Relaxed structures: amorphous SiO2/HfO2 with an oxide layer of 75% Dy and 25% Mo

Each slab has the added oxide between SiO2 below and HfO2 above. Learned potentials melted, quenched and relaxed it. DFT then relaxed only its middle, for up to 12 steps.

A slab (Dy6Hf24Mo2O111Si24), relaxed in r2SCAN:
167
Lattice="10.5 0 0 0 10.5 0 0 0 30" pbc="T T F"
O 2.996 5.014 5.334
O 5.366 3.873 5.735
O 5.246 6.572 5.675
Si 4.455 5.193 6.037
O 0.257 4.085 6.299
O 7.318 8.254 6.27
Si 1.819 4.564 6.402
O 7.016 1.911 6.474
O 10.146 8.079 6.624
Si 5.887 7.631 6.76
O 3.101 0.407 6.855
O 2.465 3.141 6.923
Si 5.922 2.995 6.995
O 4.772 8.794 7.013
O 1.563 6.036 7.065
Si 8.675 8.676 7.107
O 8.685 10.321 7.156
O 2.119 8.527 7.441
Si 8.118 1.306 7.508
Si 0.922 7.451 7.504
Si 3.167 1.871 7.603
O 9.255 2.443 7.619
Si 3.418 9.474 7.588
O 4.248 5.209 7.695
O 4.739 2.2 7.751
Si 10.026 3.853 7.752
O 6.521 4.073 8.086
O 6.17 6.789 8.133
O 9.201 5.213 8.152
O 8.483 7.932 8.533
Si 5.619 5.339 8.605
O 7.323 1.287 8.922
O 0.644 3.569 8.906
O 0.328 7.123 8.998
O 2.486 1.594 9.059
Si 9.276 6.598 9.051
O 3.622 9.763 9.191
Si 2.839 0.379 10.092
O 5.296 5.253 10.169
Si 7.844 0.629 10.362
O 7.988 9.517 10.426
Si 0.664 3.861 10.532
O 8.706 6.675 10.558
O 9.355 1.131 10.74
O 1.39 10.477 10.732
O 1.347 5.226 10.964
O 9.624 4.151 11.147
O 3.914 0.668 11.282
O 1.079 2.487 11.285
Si 8.089 8.139 11.287
O 6.665 1.057 11.424
O 7.102 3.859 11.449
Si 0.345 1.025 11.477
Si 5.596 4.399 11.501
O 4.738 3.037 11.622
Si 5.149 1.482 11.921
O 6.682 7.819 11.95
Si 8.469 3.921 12.293
Dy 10.385 6.157 12.304
O 9.174 8.082 12.49
O 5.353 5.368 12.792
O 0.258 0.75 13.042
O 8.458 5.327 13.092
O 8.726 2.663 13.245
O 5.279 1.233 13.522
O 0.596 4.516 13.704
Dy 7.344 7.059 13.815
O 3.002 5.464 14.062
Si 4.561 5.756 14.158
Dy 7.549 1.177 14.403
O 4.883 7.324 14.448
Dy 0.252 2.287 14.527
Si 1.669 4.941 14.811
O 8.55 9.655 14.847
O 9.346 7.125 14.941
O 5.325 4.948 15.321
Dy 4.185 0.86 15.383
O 6.86 2.887 15.626
O 1.881 3.581 15.665
O 2.011 1.008 15.815
O 1.142 6.104 15.805
O 9.134 1.782 15.873
O 6.873 7.808 15.927
Mo 9.368 8.556 15.957
O 0.531 9.156 16.036
O 6.195 0.227 16.056
O 9.476 4.555 16.229
Mo 5.114 8.038 16.341
O 3.691 9.311 16.285
O 4.356 2.771 16.41
Si 5.665 3.744 16.357
Si 10.476 5.657 16.881
Hf 8.35 3.197 17.135
O 4.519 6.686 17.108
Hf 1.829 10.161 17.32
Hf 2.482 2.955 17.529
O 9.773 6.968 17.526
O 8.611 9.279 17.565
O 6.537 4.135 17.668
Hf 6.987 10.481 17.85
O 0.883 4.707 17.933
O 5.774 8.847 18.003
O 3.32 1.063 18.127
O 0.738 1.181 18.128
O 3.634 4.364 18.239
O 8.3 1.548 18.538
O 0.968 8.757 18.785
O 9.013 4.364 18.896
O 5.861 1.143 19.19
O 3.713 8.167 19.238
Dy 9.137 8.261 19.503
O 1.916 3.067 19.74
O 7.249 6.907 19.753
Hf 0.401 4.594 19.857
Hf 5.659 8.218 19.94
O 7.33 9.654 19.886
Hf 3.997 1.113 20.031
Hf 0.629 1.156 20.083
Hf 3.613 4.783 20.123
O 1.928 6.034 20.246
Hf 2.169 8.215 20.24
Hf 7.829 5.056 20.282
Hf 7.552 1.396 20.382
O 2.22 10.451 20.351
O 7.098 3.237 20.62
O 9.721 6.18 20.639
O 10.038 2.833 20.723
O 4.421 2.983 20.719
O 4.833 6.31 20.682
O 9.893 10.189 20.652
O 4.816 9.922 20.788
O 3.294 1.217 22.317
O 8.545 1.217 22.306
O 3.295 4.696 22.315
O 8.546 4.694 22.308
O 3.308 8.205 22.312
O 8.559 8.206 22.302
O 0.575 1.208 22.513
O 5.823 1.207 22.512
O 0.576 4.701 22.513
O 5.824 4.701 22.512
O 0.586 8.204 22.503
O 5.834 8.205 22.5
Hf 4.707 2.955 22.803
Hf 9.959 2.953 22.796
Hf 4.719 6.454 22.794
Hf 9.972 6.452 22.79
Hf 4.719 9.955 22.796
Hf 9.971 9.954 22.788
Hf 2.049 1.205 23.904
Hf 7.302 1.206 23.895
Hf 2.05 4.7 23.903
Hf 7.302 4.7 23.896
Hf 2.057 8.203 23.896
Hf 7.308 8.204 23.888
O 0.901 2.953 24.326
O 3.345 2.956 24.285
O 6.154 2.955 24.325
O 8.596 2.955 24.275
O 0.912 6.457 24.32
O 3.353 6.453 24.267
O 6.163 6.458 24.316
O 8.603 6.453 24.258
O 0.911 9.951 24.319
O 3.353 9.956 24.268
O 6.165 9.952 24.318
O 8.604 9.957 24.257

A slab (Dy6Hf24Mo2O111Si24), relaxed in r2SCAN:
167
Lattice="10.5 0 0 0 10.5 0 0 0 30" pbc="T T F"
O 10.183 8.895 5.392
O 0.717 1.18 5.615
O 10.373 3.712 5.741
O 9.416 6.224 5.663
O 7.665 4.291 6.013
O 4.187 0.811 6.11
Si 0.645 10.102 6.087
O 5.076 3.48 6.155
Si 9.2 7.764 6.158
O 7.568 8.087 6.212
O 2.205 9.547 6.243
O 2.51 2.918 6.292
Si 9.216 4.729 6.317
Si 0.905 2.618 6.418
O 4.89 8.663 6.565
Si 3.995 2.358 6.684
O 5.842 6.102 6.722
Si 6.223 4.49 6.761
Si 3.746 9.859 6.783
Si 6.169 7.696 7.021
O 10.27 10.38 7.42
O 9.73 7.758 7.693
O 9.373 4.705 7.947
O 0.59 2.769 8.038
O 4.166 2.169 8.304
O 6.368 3.982 8.288
Si 9.988 9.17 8.434
O 3.679 10.112 8.403
O 6.127 0.39 8.585
O 6.428 7.874 8.644
Si 10.389 3.931 8.959
Si 4.596 0.791 9.066
O 0.977 9.071 9.054
O 8.571 9.499 9.111
Si 7.666 4.072 9.5
O 9.03 3.127 9.607
Si 7.231 10.256 9.657
O 0.389 5 10.041
O 8.274 5.531 10.02
O 4.375 7.829 10.29
Si 5.987 7.796 10.26
O 1.936 7.175 10.529
Si 0.937 8.402 10.546
O 4.453 0.687 10.618
O 7.532 1.019 10.622
O 9.977 7.589 10.648
O 6.594 9.225 10.726
Si 9.693 5.949 10.763
O 6.829 3.521 10.854
O 3.834 5.36 11.12
Si 3.381 6.885 11.167
O 6.46 6.726 11.387
Si 6.998 2.082 11.674
O 1.133 9.578 11.66
Si 4.369 0.837 12.214
Dy 5.524 4.937 12.262
O 9.683 5.714 12.348
O 2.793 1.167 12.411
O 5.498 2.059 12.393
O 0.158 1.435 12.469
Si 1.396 0.371 12.647
O 3.191 7.405 12.686
O 8.052 2.07 12.862
O 4.817 10.073 13.052
Si 9.496 1.862 13.549
Dy 8.24 7.293 13.511
O 7.166 5.446 13.904
O 4.526 5.675 14.058
Dy 0.382 5.1 14.206
Si 3.498 6.939 14.225
O 6.732 8.62 14.164
O 1.437 10.375 14.184
O 9.726 3.228 14.358
O 2.081 3.573 14.531
Si 5.324 9.339 14.46
O 9.506 0.653 14.667
O 2.079 6.572 14.945
O 4.172 8.258 14.891
O 9.762 6.808 14.967
O 5.45 3.465 15.311
Si 0.441 0.235 15.424
Mo 6.247 5.078 15.463
O 5.322 0.006 15.572
O 0.746 1.577 16.3
Mo 2.299 3.312 16.253
O 5.615 6.414 16.264
O 7.402 1.754 16.36
O 3.378 1.915 16.384
O 0.323 9.446 16.363
Hf 5.533 1.725 16.529
Dy 9.256 2.656 16.572
O 0.553 4.422 16.569
Dy 0.689 7.266 16.62
O 3.44 4.588 16.691
O 7.572 4.617 16.652
O 9.813 6.361 18.245
O 5.532 3.333 18.281
O 2.247 8.577 18.311
O 5.527 0.736 18.397
O 2.076 3.365 18.423
O 9.043 0.977 18.452
O 2.113 5.961 18.502
O 5.641 8.744 18.534
O 8.95 8.804 18.451
O 2.304 0.668 18.639
O 9.109 3.681 18.569
Dy 0.37 10.028 18.621
O 5.559 5.837 18.708
Hf 7.203 4.573 18.773
Hf 0.438 4.708 18.813
Hf 3.825 4.678 18.818
Hf 3.83 9.809 18.877
Hf 7.357 9.876 18.903
Hf 5.551 2.026 20.045
Hf 2.102 7.327 20.039
Hf 9.212 7.376 19.961
Hf 2.09 2.024 20.066
Hf 9.149 2.131 20.086
Hf 5.638 7.338 20.056
O 3.864 3.195 20.24
O 7.262 3.169 20.219
O 0.409 8.46 20.206
O 0.394 3.233 20.269
O 7.559 5.909 20.303
O 3.857 8.441 20.34
O 7.374 8.451 20.355
O 3.976 0.616 20.52
O 7.325 0.655 20.479
O 0.339 0.762 20.506
O 0.391 5.91 20.517
O 3.798 5.914 20.494
O 2.132 1.813 22.165
O 5.631 1.811 22.165
O 9.138 1.815 22.166
O 2.13 7.063 22.163
O 5.635 7.06 22.161
O 9.142 7.065 22.164
O 2.128 4.535 22.361
O 5.631 4.533 22.358
O 9.132 4.536 22.358
O 2.133 9.786 22.364
O 5.632 9.783 22.358
O 9.134 9.786 22.363
Hf 3.881 0.399 22.65
Hf 3.879 5.648 22.643
Hf 7.38 5.648 22.645
Hf 0.381 5.653 22.647
Hf 0.383 0.401 22.651
Hf 7.381 0.398 22.65
Hf 5.628 3.062 23.75
Hf 2.132 8.312 23.75
Hf 5.632 8.309 23.748
Hf 2.128 3.063 23.75
Hf 9.131 3.065 23.75
Hf 9.135 8.314 23.752
O 0.382 1.771 24.123
O 3.88 1.766 24.123
O 7.377 1.766 24.121
O 0.382 7.019 24.124
O 3.883 7.014 24.117
O 7.383 7.016 24.117
O 0.378 4.213 24.177
O 3.88 4.207 24.171
O 7.38 4.209 24.172
O 0.384 9.461 24.18
O 3.884 9.456 24.175
O 7.38 9.458 24.176

A slab (Dy6Hf24Mo2O111Si24), relaxed in r2SCAN:
167
Lattice="10.5 0 0 0 10.5 0 0 0 30" pbc="T T F"
O 1.71 0.561 5.422
O 2.025 3.406 5.549
O 2.77 6.049 5.812
O 9.518 6.581 5.802
O 8.828 3.955 5.86
O 4.935 7.755 5.925
O 2.35 8.626 5.93
O 10.242 9.147 5.896
Si 1.447 2 6.143
O 10.325 1.927 6.266
Si 1.227 9.735 6.265
O 7.623 1.511 6.37
Si 3.375 7.465 6.38
Si 2.111 4.739 6.526
O 7.717 8.217 6.476
Si 8.882 2.516 6.637
Si 9.522 5.212 6.644
Si 9.323 7.994 6.584
Si 6.15 8.318 6.896
O 0.576 4.932 7.024
O 5.924 9.937 6.989
Si 6.875 0.625 7.536
O 2.175 1.933 7.6
O 3.033 4.495 7.821
O 1.116 10.161 7.855
O 8.635 5.38 8.012
O 3.365 7.484 8.005
O 9.944 7.774 8.09
O 8.842 2.826 8.235
O 5.944 7.46 8.276
O 8.086 10.448 8.382
O 5.98 1.523 8.529
Si 1.67 0.915 8.752
Si 8.258 4.146 8.987
Si 4.543 7.228 9.095
O 6.67 3.954 9.21
Si 3.433 4.538 9.373
O 0.761 1.878 9.609
Si 5.739 2.673 9.633
Si 10.218 8.173 9.629
O 4.192 3.146 9.706
O 4.5 5.729 9.657
O 2.595 0.018 9.876
Si 8.564 0.12 9.971
O 1.316 8.061 9.962
O 9.871 9.698 10.021
O 4.066 8.262 10.238
O 2.157 4.769 10.308
O 8.818 4.614 10.419
O 9.107 7.304 10.433
Si 2.575 8.935 10.515
O 9.03 1.529 10.672
O 7.33 10.175 10.917
Si 0.078 1.911 11.09
O 5.954 1.942 11.064
Si 9.153 5.945 11.302
O 0.3 3.433 11.619
Si 1.291 4.753 11.676
O 0.205 5.946 11.729
Si 6.351 0.562 11.858
O 0.924 1.067 12.12
O 2.594 9.03 12.123
O 5.114 10.152 12.274
Dy 3.049 0.68 12.446
O 8.154 6.003 12.562
O 2.034 4.678 13.061
O 9.488 10.073 13.089
O 6.913 1.145 13.303
O 6.871 3.866 13.374
O 9.2 2.557 13.629
Dy 4.337 8.242 13.604
Si 7.126 5.442 13.689
O 5.816 6.362 13.828
Si 7.657 2.527 13.91
O 2.575 2.002 14.006
Dy 0.726 3.176 14.034
O 9.497 7.725 14.49
O 3.669 10.172 14.483
Mo 9.707 9.494 14.646
O 5.77 8.669 15.142
O 7.781 5.546 15.247
Dy 5.962 0.339 15.414
O 0.886 9.844 15.404
O 7.251 2.325 15.472
O 3.75 6.88 15.565
O 8.373 10.138 15.629
Hf 2.615 0.907 15.674
O 10.334 4.56 15.811
O 0.993 2.118 16.027
O 1.136 6.897 16.023
Hf 5.923 6.855 16.096
Hf 9.488 6.518 16.166
O 4.326 1.791 16.261
Si 2.59 6.263 16.487
O 5.583 4.781 16.651
O 2.585 4.666 16.825
O 7.721 7.633 16.789
Dy 7.668 3.779 17.017
Hf 0.64 3.511 17.324
O 9.865 8.397 17.268
Hf 1.316 8.674 17.254
O 2.672 10.138 17.32
Hf 4.334 3.45 17.422
O 6.62 10.229 17.44
O 9.437 2.587 17.847
O 9.17 5.501 17.949
Mo 8.074 9.323 17.863
O 2.547 7.042 17.96
O 5.446 7.15 18.008
O 6.114 2.611 18.089
O 2.438 2.38 18.282
O 9.171 0.087 18.567
O 1.345 8.943 19.269
Dy 2.775 0.105 19.42
O 7.462 8.684 19.377
O 4.22 3.839 19.492
O 0.569 3.881 19.509
Hf 9.373 1.876 19.718
O 8.1 3.658 19.839
Hf 9.265 5.37 19.911
Hf 5.669 7.613 19.853
O 4.044 8.86 19.894
Hf 6.041 2.611 20.043
Hf 2.423 7.4 19.992
Hf 2.367 3.142 20.105
O 7.536 1.251 20.426
O 0.865 1.36 20.371
O 4.234 1.453 20.439
O 0.682 6.339 20.435
O 7.604 6.3 20.438
O 4.144 6.367 20.489
O 2.422 2.477 22.091
O 5.922 2.484 22.096
O 9.416 2.481 22.085
O 2.431 7.726 22.086
O 5.937 7.732 22.09
O 9.421 7.727 22.081
O 2.427 5.198 22.287
O 5.926 5.205 22.293
O 9.426 5.199 22.283
O 2.429 10.45 22.278
O 5.927 10.454 22.285
O 9.424 10.453 22.275
Hf 0.675 1.066 22.564
Hf 4.177 1.069 22.577
Hf 7.675 1.073 22.57
Hf 0.676 6.312 22.568
Hf 4.177 6.317 22.575
Hf 7.679 6.32 22.572
Hf 2.423 3.727 23.678
Hf 5.924 3.734 23.683
Hf 9.423 3.728 23.674
Hf 2.429 8.979 23.669
Hf 5.932 8.982 23.675
Hf 9.427 8.981 23.665
O 0.668 2.432 24.04
O 7.675 2.439 24.048
O 0.677 7.684 24.034
O 4.182 7.685 24.045
O 7.687 7.688 24.047
O 4.17 2.435 24.052
O 0.674 4.875 24.102
O 4.171 4.878 24.107
O 7.676 4.883 24.104
O 0.678 10.126 24.089
O 4.177 10.126 24.099
O 7.68 10.132 24.097

A slab (Dy6Hf24Mo2O111Si24), relaxed in r2SCAN:
167
Lattice="10.5 0 0 0 10.5 0 0 0 30" pbc="T T F"
O 8.546 9.016 5.341
O 9.991 1.163 5.538
O 8.214 6.169 5.571
O 1.482 3.083 5.966
O 9.409 3.753 5.984
Si 7.879 7.685 6.105
Si 9.007 10.452 6.093
O 6.736 4.058 6.167
O 2.165 5.665 6.25
O 7.59 0.715 6.309
Si 10.462 2.546 6.327
O 6.249 7.796 6.26
Si 8.198 4.75 6.414
O 4.088 3.887 6.587
O 3.49 7.952 6.553
Si 2.477 4.132 6.734
O 5.176 10.099 6.776
Si 4.969 8.501 6.998
Si 2.273 7.023 7.148
Si 5.566 3.624 7.215
O 0.841 7.789 7.197
Si 6.334 0.602 7.328
O 9.816 9.944 7.418
O 5.664 2.043 7.528
O 8.616 7.689 7.542
O 10.492 2.224 7.91
Si 10.016 8.405 7.919
O 8.33 4.993 8.03
O 2.137 4.033 8.319
O 5.89 4.426 8.614
O 4.992 8.235 8.587
O 6.987 0.029 8.693
O 2.608 6.528 8.673
O 8.492 1.808 9.185
Si 7.31 4.896 9.295
Si 9.983 2.305 9.404
Si 2.264 5.203 9.473
O 10.446 8.338 9.451
Si 7.833 0.581 9.957
O 7.284 6.348 9.952
Si 4.968 8.756 10.11
O 9.73 3.705 10.156
O 0.862 5.5 10.213
O 0.423 1.446 10.384
O 4.581 10.29 10.434
O 8.914 10.069 10.546
O 7.172 3.886 10.622
O 3.392 5.171 10.656
O 6.418 8.557 10.894
Si 9.877 8.834 10.864
O 4.005 7.801 11.018
O 7.137 1.226 11.24
Si 0.141 4.479 11.233
Si 7.412 7.289 11.243
O 2.687 1.187 11.505
O 4.951 2.289 11.517
O 8.941 7.676 11.452
Si 6.531 2.702 11.595
Si 4.234 0.819 11.713
Si 1.257 1.818 11.735
Si 3.469 6.397 11.736
O 1.306 3.476 11.822
O 0.571 9.041 11.916
O 1.924 6.702 12.255
O 9.835 5.012 12.509
O 6.944 6.72 12.669
O 4.344 6.239 13.03
Si 1.294 8.081 13.016
O 4.465 0.038 13.111
O 0.596 1.317 13.086
O 6.938 3.176 13.072
Dy 5.247 8.36 13.172
Dy 7.922 4.941 13.535
O 2.634 8.806 13.542
O 7.043 9.829 13.64
O 0.388 7.372 14.119
Dy 1.264 5.435 14.197
O 8.978 1.062 14.976
O 0.405 3.54 15.026
Mo 7.381 0.252 15.083
Hf 0.604 1.358 15.054
Hf 3.125 9.974 15.096
O 4.82 8.362 15.217
O 2.833 1.537 15.361
O 6.021 1.343 15.543
O 1.159 10.061 15.494
O 8.571 4.515 15.619
O 2.77 5.642 15.611
Dy 4.508 2.934 16.338
O 7.494 9.478 16.278
O 5.278 5.04 16.384
Hf 4.091 6.851 16.37
Mo 9.969 3.956 16.625
O 2.936 8.711 16.686
O 0.315 5.51 16.799
O 0.089 2.087 16.974
O 8.62 3.86 18.028
O 5.362 7.206 18.008
O 3.155 3.147 18.111
Dy 6.703 5.252 18.073
O 5.956 2.997 18.25
O 2.864 6.884 18.234
O 8.018 7.058 18.192
O 2.742 0.28 18.311
Dy 6.739 8.942 18.285
Hf 1.729 8.953 18.259
O 5.457 0.394 18.384
O 7.791 0.659 18.417
O 0.607 3.787 18.556
Hf 1.404 1.81 18.656
O 0.258 10.343 18.699
Hf 1.322 5.669 18.776
O 0.339 7.516 18.792
Si 6.486 1.618 19.034
O 5.18 5.252 19.743
Hf 4.079 0.064 19.843
Hf 9.168 0.344 19.801
Hf 4.172 3.499 19.829
Hf 4.21 7.054 19.78
Hf 9.091 7.054 19.802
Hf 9.391 3.75 19.904
O 5.205 8.839 20.018
O 10.391 1.95 20.077
O 2.632 8.849 20.12
O 10.419 5.491 20.208
O 8.237 8.958 20.159
O 5.28 1.796 20.293
O 2.654 1.92 20.328
O 7.769 2.077 20.256
O 2.675 5.309 20.264
O 7.922 5.334 20.263
O 3.796 0.144 21.935
O 9.049 0.147 21.944
O 3.795 3.648 21.937
O 9.046 3.65 21.944
O 3.797 7.147 21.935
O 9.048 7.146 21.942
O 1.269 0.152 22.135
O 6.521 0.154 22.134
O 1.267 3.651 22.132
O 6.52 3.653 22.135
O 1.27 7.15 22.134
O 6.521 7.153 22.137
Hf 2.383 1.902 22.419
Hf 7.635 1.902 22.427
Hf 2.384 5.401 22.42
Hf 7.636 5.402 22.428
Hf 2.385 8.901 22.42
Hf 7.636 8.902 22.427
Hf 5.048 0.15 23.52
Hf 10.301 0.151 23.527
Hf 5.048 3.651 23.521
Hf 10.301 3.651 23.526
Hf 5.048 7.151 23.522
Hf 10.3 7.15 23.526
O 0.946 1.902 23.948
O 3.753 1.899 23.89
O 6.194 1.901 23.948
O 9.005 1.902 23.899
O 0.948 5.4 23.946
O 3.755 5.402 23.892
O 6.195 5.401 23.949
O 9.006 5.403 23.902
O 0.947 8.902 23.947
O 3.755 8.899 23.893
O 6.195 8.903 23.948
O 9.007 8.898 23.901

A slab (Dy6Hf24Mo2O111Si24), relaxed in r2SCAN:
167
Lattice="10.5 0 0 0 10.5 0 0 0 30" pbc="T T F"
O 1.194 2.421 5.319
O 9.444 0.815 5.679
O 3.773 2.955 5.744
O 1.853 4.984 5.702
O 1.628 7.661 5.797
Si 2.246 3.444 6.037
O 3.962 6.274 6.023
O 5.391 8.342 5.953
O 7.312 9.922 5.978
O 5.031 0.62 6.093
Si 0.433 1.247 6.141
O 1.341 10.381 6.098
O 9.752 8.802 6.267
Si 2.404 6.354 6.392
O 6.418 5.698 6.524
Si 0.856 8.887 6.535
Si 8.786 10.09 6.53
Si 5.823 9.786 6.567
Si 4.861 2.137 6.651
O 6.269 3.005 6.663
Si 5.295 6.881 6.667
Si 6.443 4.4 7.516
O 0.125 1.775 7.644
O 2.088 3.343 7.636
O 2.34 6.485 8.021
O 1.108 8.76 8.133
O 8.699 10.322 8.146
O 4.353 1.982 8.203
O 5.719 9.681 8.195
O 5.27 7.155 8.268
O 5.158 4.375 8.512
O 7.704 4.504 8.547
Si 0.986 2.712 8.624
Si 1.553 7.498 9.034
Si 5.941 8.342 9.124
O 0.121 3.906 9.271
Si 4.557 3.115 9.358
O 7.528 8.304 9.408
O 0.346 6.582 9.583
Si 8.293 9.731 9.56
O 1.499 1.706 9.756
O 3.307 3.685 10.184
Si 7.91 4.5 10.19
O 7.358 0.342 10.303
Si 0.237 5.147 10.309
O 2.288 8.073 10.341
O 9.595 9.441 10.446
O 5.482 2.361 10.503
O 5.127 8.498 10.494
O 7.966 2.918 10.634
Si 6.921 1.748 10.942
O 9.241 5.122 10.874
O 6.752 5.362 10.907
Si 1.494 1.311 11.306
O 2.448 0.018 11.408
O 1.439 4.962 11.399
Si 2.701 3.932 11.692
Si 2.214 8.945 11.7
O 0.033 0.91 11.884
Si 9.956 9.904 11.941
Si 5.036 8.332 12.107
O 2.027 2.525 12.194
Si 6.87 6.031 12.445
O 0.681 8.881 12.386
O 6.807 1.432 12.576
O 5.479 6.883 12.578
O 3.483 8.514 12.584
O 8.112 6.98 12.715
O 5.975 9.493 12.72
O 3.823 4.224 12.769
O 8.665 9.908 12.909
Si 7.141 10.418 13.322
O 6.76 4.775 13.443
Dy 5.508 3.244 13.672
Dy 9.727 7.176 14.132
O 1.546 7.345 14.473
O 7.044 0.035 14.883
O 9.823 5.507 15.231
O 7.252 2.757 15.351
O 4.706 3.082 15.867
Mo 2.46 7.245 15.952
O 9.157 8.074 16.047
O 3.651 8.568 15.997
O 3.2 5.649 16.069
Dy 7.93 9.683 16.692
Mo 6.294 2.916 16.756
Dy 2.553 3.496 16.82
Dy 9.745 6.19 17.186
O 2.514 1.283 17.349
O 6.825 4.499 17.342
O 1.294 7.641 17.266
O 6.387 1.161 17.397
O 6.258 8.649 17.415
Dy 4.396 10.109 17.372
O 0.972 4.711 17.533
O 2.997 3.433 18.893
O 8.06 6.442 18.946
O 2.947 9.637 18.946
O 8.079 10.047 18.976
O 5.566 2.953 19.085
O 0.372 9.933 19.134
Hf 1.601 1.091 19.156
O 8.07 2.889 19.161
O 2.729 6.445 19.231
O 0.45 2.775 19.279
O 5.544 6.411 19.298
O 0.18 6.5 19.312
O 5.475 10.063 19.333
Hf 6.693 8.141 19.367
Hf 6.834 4.716 19.488
Hf 1.504 4.76 19.518
Hf 1.555 8.135 19.498
Hf 6.84 1.223 19.601
O 3.032 1.23 20.562
Hf 4.153 3.031 20.637
Hf 9.484 2.871 20.698
Hf 4.101 6.427 20.739
Hf 9.451 9.964 20.667
Hf 9.299 6.488 20.753
O 8.211 8.232 20.805
Hf 4.088 9.909 20.773
O 8.253 4.721 20.905
O 8.266 1.145 21.011
O 2.938 8.207 21.025
O 5.535 4.634 21.129
O 2.99 4.679 21.059
O 5.483 8.226 21.116
O 0.277 1.111 21.16
O 5.51 1.29 21.183
O 0.232 4.659 21.152
O 0.253 8.236 21.153
O 4.36 2.946 22.832
O 9.61 2.947 22.83
O 4.358 6.448 22.831
O 9.608 6.449 22.829
O 4.358 9.946 22.829
O 9.609 9.949 22.829
O 1.638 2.94 23.026
O 6.887 2.941 23.027
O 1.637 6.438 23.026
O 6.888 6.439 23.028
O 1.637 9.94 23.026
O 6.887 9.94 23.026
Hf 0.524 1.19 23.315
Hf 5.774 1.189 23.314
Hf 0.524 4.69 23.314
Hf 5.774 4.691 23.316
Hf 0.525 8.19 23.312
Hf 5.774 8.19 23.314
Hf 3.11 2.939 24.416
Hf 8.361 2.94 24.416
Hf 3.109 6.439 24.415
Hf 8.361 6.44 24.414
Hf 3.11 9.938 24.414
Hf 8.36 9.94 24.415
O 1.965 1.189 24.84
O 4.406 1.191 24.787
O 7.215 1.19 24.839
O 9.656 1.195 24.788
O 1.964 4.689 24.841
O 4.405 4.694 24.787
O 7.215 4.69 24.843
O 9.656 4.695 24.785
O 1.965 8.188 24.838
O 4.405 8.194 24.788
O 7.216 8.19 24.84
O 9.656 8.195 24.785
